Relaxed crystal structures

BaMg10Al2 (Fmmm), relaxed in r2SCAN:
{"group": "Fmmm", "cell": {"a": 5.849, "b": 14.572, "c": 14.575}, "sites": [["Ba", "4a", 0, 0, 0], ["Mg", "8d", 0.25, 0, 0.25], ["Mg", "16m", 0, 0.1141, 0.3928], ["Mg", "16m", 0, 0.1809, 0.1736], ["Al", "8e", 0.25, 0.25, 0]]}

BaCu3Al2 (Cmcm), relaxed in r2SCAN:
{"group": "Cmcm", "cell": {"a": 10.572, "b": 8.066, "c": 5.275}, "sites": [["Ba", "4c", 0, 0.1675, 0.25], ["Cu", "4c", 0, 0.5762, 0.25], ["Cu", "8g", 0.2025, 0.7682, 0.25], ["Al", "8e", 0.3033, 0, 0]]}

BaCu3Al2 (Cmmm), relaxed in r2SCAN:
{"group": "Cmmm", "cell": {"a": 5.376, "b": 9.888, "c": 4.173}, "sites": [["Ba", "2a", 0, 0, 0], ["Cu", "4i", 0, 0.3218, 0], ["Cu", "2c", 0.5, 0, 0.5], ["Al", "4f", 0.25, 0.25, 0.5]]}

BaNiAl4 (Pmma), relaxed in r2SCAN:
{"group": "Pmma", "cell": {"a": 7.771, "b": 4.002, "c": 8.016}, "sites": [["Ba", "2e", 0.25, 0, 0.4144], ["Ni", "2e", 0.25, 0, 0.8484], ["Al", "2a", 0, 0, 0], ["Al", "2f", 0.25, 0.5, 0.0567], ["Al", "4j", 0.0745, 0.5, 0.761]]}

BaNiAl4 (Cmcm), relaxed in r2SCAN:
{"group": "Cmcm", "cell": {"a": 4.197, "b": 16.809, "c": 6.861}, "sites": [["Ba", "4c", 0, 0.1153, 0.25], ["Ni", "4c", 0, 0.7762, 0.25], ["Al", "8f", 0, 0.3009, 0.0596], ["Al", "4c", 0, 0.9153, 0.25], ["Al", "4b", 0, 0.5, 0]]}

CaNiAl4 (Pmma), relaxed in r2SCAN:
{"group": "Pmma", "cell": {"a": 7.652, "b": 3.969, "c": 6.885}, "sites": [["Ca", "2e", 0.25, 0, 0.3924], ["Ni", "2e", 0.25, 0, 0.8162], ["Al", "2a", 0, 0, 0], ["Al", "2f", 0.25, 0.5, 0.0507], ["Al", "4j", 0.0679, 0.5, 0.7051]]}

BaAl3Si (I4mm), relaxed in r2SCAN:
{"group": "I4mm", "cell": {"a": 4.579, "c": 10.721}, "sites": [["Ba", "2a", 0, 0, 0], ["Al", "2a", 0, 0, 0.3755], ["Al", "4b", 0, 0.5, 0.2451], ["Si", "2a", 0, 0, 0.621]]}

BaAl3Si (I4mm), relaxed in PBEsol:
{"group": "I4mm", "cell": {"a": 4.526, "c": 10.647}, "sites": [["Ba", "2a", 0, 0, 0], ["Al", "2a", 0, 0, 0.3773], ["Al", "4b", 0, 0.5, 0.2447], ["Si", "2a", 0, 0, 0.6198]]}

BaAl4 (I4/mmm), relaxed in PBEsol:
{"group": "I4/mmm", "cell": {"a": 4.519, "c": 11.229}, "sites": [["Ba", "2a", 0, 0, 0], ["Al", "4d", 0, 0.5, 0.25], ["Al", "4e", 0, 0, 0.3816]]}

Ba7Al4Ge9 (Fmm2), relaxed in r2SCAN:
{"group": "Fmm2", "cell": {"a": 10.395, "b": 25.778, "c": 8.7}, "sites": [["Ba", "4a", 0, 0, 0], ["Ba", "8b", 0.25, 0.25, 0.079], ["Ba", "16e", 0.2228, 0.1025, 0.3333], ["Al", "8c", 0, 0.0607, 0.626], ["Al", "8c", 0, 0.2002, 0.8349], ["Ge", "4a", 0, 0, 0.3892], ["Ge", "8c", 0, 0.145, 0.0674], ["Ge", "8c", 0, 0.1558, 0.5847], ["Ge", "8c", 0, 0.2031, 0.3195], ["Ge", "8d", 0.1899, 0, 0.6058]]}

Ba2AlGe2 (C2/m), relaxed in r2SCAN:
{"group": "C2/m", "cell": {"a": 17.917, "b": 4.401, "c": 8.623, "beta": 90.91}, "sites": [["Ba", "4i", 0.1217, 0, 0.4244], ["Ba", "4i", 0.6875, 0, 0.84], ["Al", "4i", 0.9804, 0, 0.1768], ["Ge", "4i", 0.4672, 0, 0.3634], ["Ge", "4i", 0.1106, 0, 0.0545]]}
